Relaxed point defects in LaNbO4 (I41/a)

Each is one defect in a periodic cell, named by the atoms that it adds and removes. Nearby atoms may have rearranged, and its site needn't be the most stable one. Unless it was free, the lattice is the bulk crystal's, which may come from another functional.

W in place of one Nb atom (La10Nb9O40W, charge -1), loosely relaxed in r2SCAN:
60
Lattice="-8.1096 -2.7032 5.8126 -8.1096 -2.7032 -5.8126 2.7032 -8.1096 5.8126" pbc="T T T"
O -7.354 -2.618 -3.493
O -6.398 -5.453 -2.559
O -4.556 -2.669 -2.485
La -8.118 -3.978 -1.531
Nb -5.417 -6.671 -1.439
O -4.011 -5.87 -0.466
O -6.482 -7.867 -0.351
O -9.435 -5.848 -0.446
O -6.64 -5.03 0.307
O -9.528 -8.528 0.424
O -12.083 -4.972 0.411
O -4.112 -3.171 0.415
O -6.926 -10.372 0.547
O -9.459 -3.163 0.46
O -3.883 -8.573 0.565
W -5.439 -9.413 1.147
Nb -10.858 -9.413 1.448
La -8.028 -6.807 1.422
La -13.619 -6.678 1.424
Nb -10.781 -4.07 1.448
Nb -5.424 -4.076 1.426
La -2.663 -6.734 1.487
La -2.755 -1.357 1.484
O -6.211 -8.154 2.367
O -4.514 -5.383 2.428
O -6.303 -2.739 2.438
O -0.93 -2.707 2.436
O -9.977 -10.738 2.463
O -11.759 -8.101 2.467
O -9.88 -5.387 2.463
O -8.979 -8.122 3.332
O -7.166 -5.362 3.266
O -12.652 -10.751 3.386
O -7.331 -10.841 3.436
O -3.508 -8.058 3.437
O -1.814 -5.341 3.384
O -3.624 -2.752 3.377
La -5.409 -6.799 4.303
La -10.811 -6.748 4.338
Nb -8.125 -4.104 4.334
La -10.848 -12.113 4.368
Nb -2.705 -9.453 4.382
Nb -8.119 -9.442 4.389
La 0.021 -6.783 4.38
Nb -2.711 -4.038 4.422
O -9.489 -4.93 5.335
O -9.437 -10.33 5.404
O -4.043 -10.344 5.38
O -6.761 -8.574 5.376
O -1.383 -8.571 5.396
O -4.069 -4.953 5.387
O -6.952 -3.022 5.379
O -9.389 -7.623 6.241
O -6.855 -5.801 6.164
O -4.056 -7.637 6.27
La -5.411 -9.442 7.303
Nb -8.096 -6.716 7.274
O -8.966 -10.865 8.283
O -7.238 -8.07 8.284
O -6.304 -10.858 9.169

W in place of one Nb atom (La24Nb23O96W, charge +1), relaxed in r2SCAN:
144
Lattice="8.1096 8.1096 5.8126 8.1096 -8.1096 -5.8126 -5.4064 5.4064 -11.6252" pbc="T T T"
W 2.706 -1.351 -15.979
O 3.539 -2.612 -15.013
O 1.868 -0.093 -15.011
O 4.506 -0.043 -14.103
Nb 5.413 -1.34 -13.065
La 2.726 1.372 -13.051
O 4.074 -2.246 -12.088
O 1.336 -0.457 -12.089
O 6.736 -0.443 -12.061
O -1.313 3.158 -12.067
O 4.095 3.163 -12.055
O 6.711 -3.145 -11.198
O 4.096 0.456 -11.194
O 1.328 2.24 -11.187
O 6.732 2.252 -11.177
O -1.336 5.871 -11.187
O 4.096 5.863 -11.188
O 9.561 5.928 -11.142
Nb 5.399 -4.045 -10.181
La 2.698 -1.353 -10.178
La 8.113 -1.344 -10.172
Nb 0.005 1.346 -10.176
Nb 5.407 1.353 -10.169
La -2.675 4.033 -10.194
La 2.698 4.065 -10.162
Nb -0.013 6.764 -10.17
Nb 5.417 6.751 -10.175
La 8.091 4.033 -10.147
O 6.296 -5.359 -9.157
O 4.505 -2.732 -9.165
O 0.89 0.026 -9.162
O 6.299 0.038 -9.154
O -0.893 2.672 -9.168
O 4.514 2.673 -9.158
O 9.927 2.69 -9.156
O 0.874 5.442 -9.158
O 6.304 5.432 -9.153
O 4.53 8.072 -9.162
O -0.896 8.089 -9.15
O 7.21 -2.725 -8.29
O 3.59 0.035 -8.287
O 9.004 0.036 -8.277
O 1.806 2.675 -8.278
O 7.218 2.673 -8.279
O -1.852 5.443 -8.292
O 3.592 5.443 -8.279
O 9.011 5.444 -8.286
O 1.814 8.083 -8.279
O 7.262 8.071 -8.294
Nb 8.099 -4.048 -7.281
La 5.397 -1.345 -7.274
Nb 8.105 1.346 -7.263
Nb 2.697 1.351 -7.267
La -0.009 4.062 -7.265
La 5.392 4.054 -7.257
Nb 8.108 6.744 -7.252
Nb 2.703 6.762 -7.262
La 5.418 9.445 -7.275
La 0.018 9.474 -7.257
La 10.794 4.035 -7.237
O 6.795 -4.95 -6.25
O 4.019 -3.168 -6.255
O -1.391 2.25 -6.251
O 9.427 -3.205 -6.239
O 1.379 0.459 -6.249
O 6.79 0.452 -6.249
O 4.017 2.239 -6.249
O 9.426 2.24 -6.247
O 1.381 5.873 -6.249
O 6.782 5.861 -6.245
O 4.025 7.653 -6.249
O 1.395 11.32 -6.238
O 6.782 -2.252 -5.379
O 4.017 -0.465 -5.376
O 9.423 -0.477 -5.372
O 1.373 3.167 -5.37
O 6.784 3.159 -5.372
O 12.183 3.165 -5.373
O 4.013 4.946 -5.368
O 9.415 4.947 -5.379
O 1.389 8.59 -5.369
O 6.799 8.562 -5.382
O 4.034 10.358 -5.379
O 9.366 -5.923 -5.328
La 5.381 -4.037 -4.385
Nb 2.697 -1.357 -4.365
Nb 8.103 -1.367 -4.359
La 5.409 1.347 -4.364
La 10.803 1.341 -4.359
La -0.003 1.355 -4.358
Nb 2.697 4.052 -4.353
Nb 8.099 4.053 -4.354
La 5.4 6.758 -4.353
Nb 2.712 9.475 -4.356
La 10.835 -4.028 -4.336
O 3.599 -2.678 -3.355
O 8.997 -2.691 -3.343
O 1.807 -0.041 -3.341
O 7.216 -0.049 -3.342
O 12.627 -0.024 -3.341
O 3.59 2.724 -3.345
O 8.994 2.731 -3.343
O 1.8 5.366 -3.334
O 7.208 5.371 -3.34
O 3.592 8.149 -3.34
O 6.303 -2.698 -2.473
O 11.707 -2.667 -2.461
O 4.515 -0.042 -2.47
O 9.928 -0.039 -2.459
O 6.286 2.73 -2.46
O 11.702 2.733 -2.473
O 4.508 5.371 -2.46
O 9.914 5.372 -2.474
O 6.295 8.152 -2.469
O 4.513 10.804 -2.472
O 0.893 2.72 -2.444
Nb 5.415 -1.365 -1.465
La 2.724 1.333 -1.479
La 8.104 1.347 -1.453
La 13.5 1.374 -1.481
Nb 10.803 4.054 -1.461
La 8.099 6.757 -1.453
Nb 5.401 9.471 -1.458
Nb 10.825 -1.344 -1.437
Nb 5.397 4.051 -1.444
La 2.7 6.753 -1.449
O 1.322 -0.454 -0.435
O 6.723 -0.472 -0.444
O 12.16 -0.454 -0.433
O 4.063 3.162 -0.431
O 9.495 3.156 -0.442
O 6.715 4.944 -0.43
O 4.084 8.575 -0.443
O 6.716 2.239 0.438
O 12.149 2.236 0.436
O 9.489 5.862 0.432
O 6.727 7.655 0.444
O 4.084 5.87 0.453
La 8.112 4.048 1.449
Nb 5.413 6.764 1.459
O 6.307 5.449 2.477
O 9.014 5.429 3.339
O 7.219 8.094 3.368
Nb 8.128 6.758 4.344

W in place of one Nb atom (La24Nb23O96W, atomic moments summing to 0.9 μB), loosely relaxed in r2SCAN:
144
Lattice="8.1096 8.1096 5.8126 8.1096 -8.1096 -5.8126 -5.4064 5.4064 -11.6252" pbc="T T T"
W 2.704 -1.352 -15.979
O 3.56 -2.734 -15.082
O 1.848 0.027 -15.078
O 4.515 -0.041 -14.07
Nb 5.419 -1.348 -13.063
La 2.705 1.349 -13.086
O 4.08 -2.246 -12.076
O 1.328 -0.458 -12.075
O 6.741 -0.45 -12.054
O -1.316 3.155 -12.073
O 4.087 3.161 -12.065
O 6.719 -3.153 -11.192
O 4.088 0.458 -11.188
O 1.321 2.239 -11.19
O 6.726 2.246 -11.184
O -1.317 5.862 -11.189
O 4.086 5.865 -11.185
O 9.439 5.904 -11.077
Nb 5.402 -4.052 -10.176
La 2.701 -1.352 -10.174
La 8.114 -1.342 -10.171
Nb 0.002 1.349 -10.175
Nb 5.406 1.354 -10.172
La -2.699 4.048 -10.188
La 2.701 4.052 -10.176
La 8.108 4.056 -10.159
Nb -0.005 6.759 -10.171
Nb 5.411 6.753 -10.174
O 6.297 -5.37 -9.161
O 4.511 -2.731 -9.164
O 0.89 0.028 -9.16
O 6.298 0.036 -9.156
O -0.889 2.668 -9.162
O 4.513 2.673 -9.157
O 9.917 2.668 -9.155
O 0.887 5.438 -9.159
O 4.519 8.072 -9.159
O 6.297 5.437 -9.148
O -0.889 8.079 -9.148
O 7.211 -2.72 -8.294
O 3.591 0.034 -8.283
O 9.002 0.031 -8.275
O 1.81 2.673 -8.281
O 7.215 2.674 -8.271
O -1.828 5.439 -8.282
O 3.591 5.437 -8.28
O 9.004 5.448 -8.257
O 1.813 8.08 -8.28
O 7.238 8.074 -8.284
Nb 8.105 -4.042 -7.282
La 5.402 -1.343 -7.27
Nb 2.7 1.352 -7.266
Nb 8.111 1.352 -7.26
La -0.006 4.056 -7.27
La 5.396 4.051 -7.26
La 10.813 4.057 -7.275
Nb 2.702 6.759 -7.265
La 0.01 9.473 -7.258
La 5.416 9.452 -7.275
Nb 8.1 6.753 -7.249
O 6.795 -4.943 -6.278
O 4.024 -3.161 -6.26
O 1.38 0.46 -6.253
O -1.385 2.246 -6.253
O 1.381 5.868 -6.251
O 4.025 7.647 -6.252
O 9.428 -3.18 -6.249
O 6.79 0.461 -6.247
O 4.019 2.24 -6.248
O 9.432 2.246 -6.25
O 6.776 5.859 -6.238
O 1.39 11.293 -6.25
O 6.79 -2.241 -5.382
O 4.021 -0.46 -5.374
O 9.428 -0.462 -5.371
O 1.376 3.165 -5.372
O 6.786 3.162 -5.369
O 12.193 3.167 -5.378
O 4.016 4.944 -5.369
O 9.425 4.947 -5.373
O 1.388 8.576 -5.374
O 6.793 8.561 -5.378
O 4.025 10.348 -5.384
O 9.484 -5.902 -5.263
La 5.405 -4.052 -4.372
Nb 2.701 -1.352 -4.361
Nb 8.108 -1.356 -4.359
La 5.402 1.35 -4.354
La -0.002 1.352 -4.361
La 10.816 1.352 -4.358
Nb 2.698 4.051 -4.355
Nb 8.107 4.053 -4.357
La 5.399 6.756 -4.353
Nb 2.707 9.466 -4.358
La 10.817 -4.053 -4.345
O 3.595 -2.671 -3.349
O 9.006 -2.668 -3.342
O 1.808 -0.032 -3.347
O 7.217 -0.034 -3.346
O 12.628 -0.028 -3.342
O 3.589 2.732 -3.34
O 9 2.733 -3.344
O 1.804 5.369 -3.337
O 7.215 5.373 -3.342
O 3.59 8.14 -3.343
O 6.301 -2.673 -2.473
O 11.71 -2.668 -2.46
O 4.511 -0.031 -2.465
O 9.924 -0.03 -2.465
O 0.892 2.728 -2.458
O 6.295 2.733 -2.463
O 11.71 2.733 -2.468
O 4.51 5.373 -2.462
O 9.92 5.373 -2.471
O 6.297 8.141 -2.467
O 4.515 10.781 -2.473
Nb 5.409 -1.353 -1.46
La 8.109 1.348 -1.454
Nb 10.812 4.053 -1.458
La 8.108 6.755 -1.453
Nb 5.404 9.464 -1.455
Nb 10.815 -1.348 -1.447
La 2.697 1.353 -1.443
La 13.522 1.35 -1.445
Nb 5.402 4.052 -1.449
La 2.702 6.755 -1.444
O 1.318 -0.464 -0.466
O 6.728 -0.464 -0.441
O 12.135 -0.457 -0.433
O 4.084 3.162 -0.433
O 9.494 3.16 -0.443
O 6.724 4.944 -0.436
O 4.087 8.57 -0.439
O 6.725 2.24 0.439
O 12.13 2.246 0.435
O 4.087 5.87 0.444
O 9.492 5.865 0.435
O 6.728 7.651 0.441
La 8.112 4.048 1.447
Nb 5.407 6.762 1.456
O 6.306 5.444 2.472
O 9.01 5.422 3.331
O 7.218 8.086 3.354
Nb 8.118 6.747 4.34

W in place of one Nb atom (La10Nb9O40W, charge +1), loosely relaxed in HSE06:
60
Lattice="-8.1096 -2.7032 5.8126 -8.1096 -2.7032 -5.8126 2.7032 -8.1096 5.8126" pbc="T T T"
O -7.285 -2.616 -3.396
O -6.286 -5.401 -2.471
O -4.561 -2.666 -2.46
Nb -5.422 -6.743 -1.479
La -8.128 -4.062 -1.424
O -6.727 -7.625 -0.458
O -9.498 -5.881 -0.453
O -4.093 -5.914 -0.45
O -9.471 -8.592 0.449
O -12.15 -4.924 0.447
O -6.743 -4.936 0.447
O -4.089 -3.193 0.447
O -6.66 -10.28 0.486
O -4.148 -8.64 0.486
O -9.51 -3.175 0.45
La -13.476 -6.775 1.436
La -8.145 -6.74 1.436
Nb -5.413 -4.071 1.447
Nb -10.792 -9.47 1.452
W -5.404 -9.46 1.459
La -2.685 -6.726 1.469
Nb -10.83 -4.048 1.454
La -2.724 -1.385 1.464
O -6.233 -8.201 2.419
O -9.931 -10.799 2.458
O -11.674 -8.148 2.454
O -9.95 -5.372 2.453
O -4.534 -5.391 2.453
O -6.287 -2.751 2.452
O -0.868 -2.718 2.453
O -3.577 -8.151 3.348
O -7.227 -5.412 3.343
O -3.581 -2.741 3.348
O -12.644 -10.794 3.373
O -7.238 -10.781 3.353
O -8.956 -8.149 3.352
O -1.823 -5.372 3.351
La -10.801 -12.188 4.328
La -0.01 -6.74 4.33
Nb -8.091 -4.069 4.333
Nb -8.121 -9.479 4.378
Nb -2.689 -9.445 4.379
La -10.813 -6.756 4.354
La -5.382 -6.753 4.383
Nb -2.704 -4.057 4.356
O -4.032 -10.335 5.341
O -6.781 -8.587 5.342
O -9.465 -10.342 5.37
O -1.349 -8.578 5.371
O -9.421 -4.898 5.364
O -4.018 -4.936 5.362
O -6.787 -3.188 5.357
O -9.428 -7.62 6.259
O -4.004 -7.641 6.261
O -6.771 -5.877 6.257
La -5.404 -9.465 7.258
Nb -8.101 -6.742 7.258
O -8.99 -10.826 8.268
O -7.226 -8.062 8.262
O -6.279 -10.835 9.184

W in place of one Nb atom (La10Nb9O40W, atomic moments summing to 1 μB), loosely relaxed in HSE06:
60
Lattice="-8.1096 -2.7032 5.8126 -8.1096 -2.7032 -5.8126 2.7032 -8.1096 5.8126" pbc="T T T"
O -7.264 -2.742 -3.466
O -6.292 -5.423 -2.481
O -4.546 -2.674 -2.453
Nb -5.408 -6.743 -1.479
La -8.111 -4.043 -1.467
O -6.723 -7.625 -0.488
O -9.49 -5.875 -0.463
O -4.084 -5.898 -0.455
O -12.127 -4.941 0.448
O -6.723 -4.928 0.433
O -4.092 -3.176 0.437
O -9.496 -8.576 0.45
O -9.49 -3.179 0.459
O -6.79 -10.304 0.554
O -4.021 -8.62 0.554
La -13.514 -6.758 1.43
La -8.11 -6.756 1.429
Nb -5.407 -4.056 1.446
Nb -10.807 -9.463 1.454
W -5.406 -9.462 1.456
La -2.701 -6.764 1.475
Nb -10.816 -4.055 1.454
La -2.706 -1.347 1.471
O -6.252 -8.073 2.346
O -6.283 -2.732 2.442
O -9.94 -10.779 2.47
O -11.691 -8.15 2.464
O -9.933 -5.369 2.463
O -4.519 -5.369 2.451
O -0.884 -2.741 2.451
O -7.223 -5.392 3.331
O -12.642 -10.797 3.369
O -7.238 -10.775 3.383
O -3.573 -8.151 3.384
O -8.971 -8.141 3.359
O -1.819 -5.378 3.36
O -3.586 -2.734 3.359
La -5.399 -6.771 4.344
Nb -8.105 -4.07 4.332
La -10.819 -12.17 4.37
Nb -8.122 -9.465 4.38
Nb -2.689 -9.459 4.381
La -10.813 -6.756 4.354
La 0.007 -6.758 4.37
Nb -2.703 -4.056 4.356
O -4.036 -10.337 5.346
O -6.776 -8.585 5.345
O -6.791 -3.191 5.325
O -9.443 -10.348 5.383
O -1.369 -8.575 5.383
O -9.43 -4.914 5.356
O -4.025 -4.94 5.351
O -9.423 -7.638 6.249
O -6.79 -5.886 6.247
O -4.024 -7.636 6.272
La -5.405 -9.464 7.258
Nb -8.108 -6.758 7.258
O -8.981 -10.847 8.28
O -7.231 -8.082 8.254
O -6.28 -10.831 9.181

W in place of one Nb atom (La10Nb9O40W, charge -1), loosely relaxed in HSE06:
60
Lattice="-8.1096 -2.7032 5.8126 -8.1096 -2.7032 -5.8126 2.7032 -8.1096 5.8126" pbc="T T T"
O -7.325 -2.688 -3.485
O -6.357 -5.468 -2.504
O -4.556 -2.678 -2.469
La -8.109 -3.974 -1.537
Nb -5.408 -6.71 -1.448
O -9.45 -5.865 -0.454
O -4.034 -5.889 -0.49
O -6.541 -7.783 -0.37
O -6.656 -4.992 0.347
O -9.53 -8.551 0.434
O -12.09 -4.949 0.425
O -4.101 -3.194 0.435
O -9.452 -3.176 0.466
O -6.96 -10.347 0.556
O -3.855 -8.582 0.57
W -5.431 -9.425 1.138
Nb -10.86 -9.416 1.442
La -8.039 -6.806 1.439
La -13.609 -6.683 1.438
Nb -10.778 -4.069 1.442
Nb -5.424 -4.065 1.431
La -2.671 -6.738 1.484
La -2.745 -1.352 1.481
O -9.998 -10.744 2.449
O -6.231 -8.091 2.36
O -4.527 -5.372 2.419
O -6.294 -2.728 2.432
O -0.905 -2.715 2.428
O -11.735 -8.109 2.462
O -9.904 -5.38 2.461
O -8.982 -8.115 3.348
O -7.197 -5.352 3.303
O -12.659 -10.754 3.385
O -7.345 -10.849 3.442
O -3.492 -8.05 3.443
O -1.83 -5.349 3.391
O -3.598 -2.741 3.39
La -5.417 -6.807 4.288
La -10.814 -6.745 4.336
Nb -8.124 -4.076 4.33
La -10.828 -12.118 4.377
Nb -2.705 -9.455 4.366
Nb -8.12 -9.441 4.371
La 0.005 -6.786 4.383
Nb -2.709 -4.041 4.413
O -9.469 -4.909 5.321
O -9.436 -10.304 5.384
O -4.041 -10.32 5.364
O -6.771 -8.592 5.364
O -1.382 -8.602 5.376
O -4.061 -4.932 5.37
O -6.914 -3.075 5.373
O -6.84 -5.838 6.202
O -9.406 -7.601 6.253
O -4.069 -7.619 6.28
La -5.411 -9.446 7.275
Nb -8.099 -6.731 7.273
O -8.948 -10.861 8.265
O -7.245 -8.083 8.27
O -6.291 -10.849 9.168
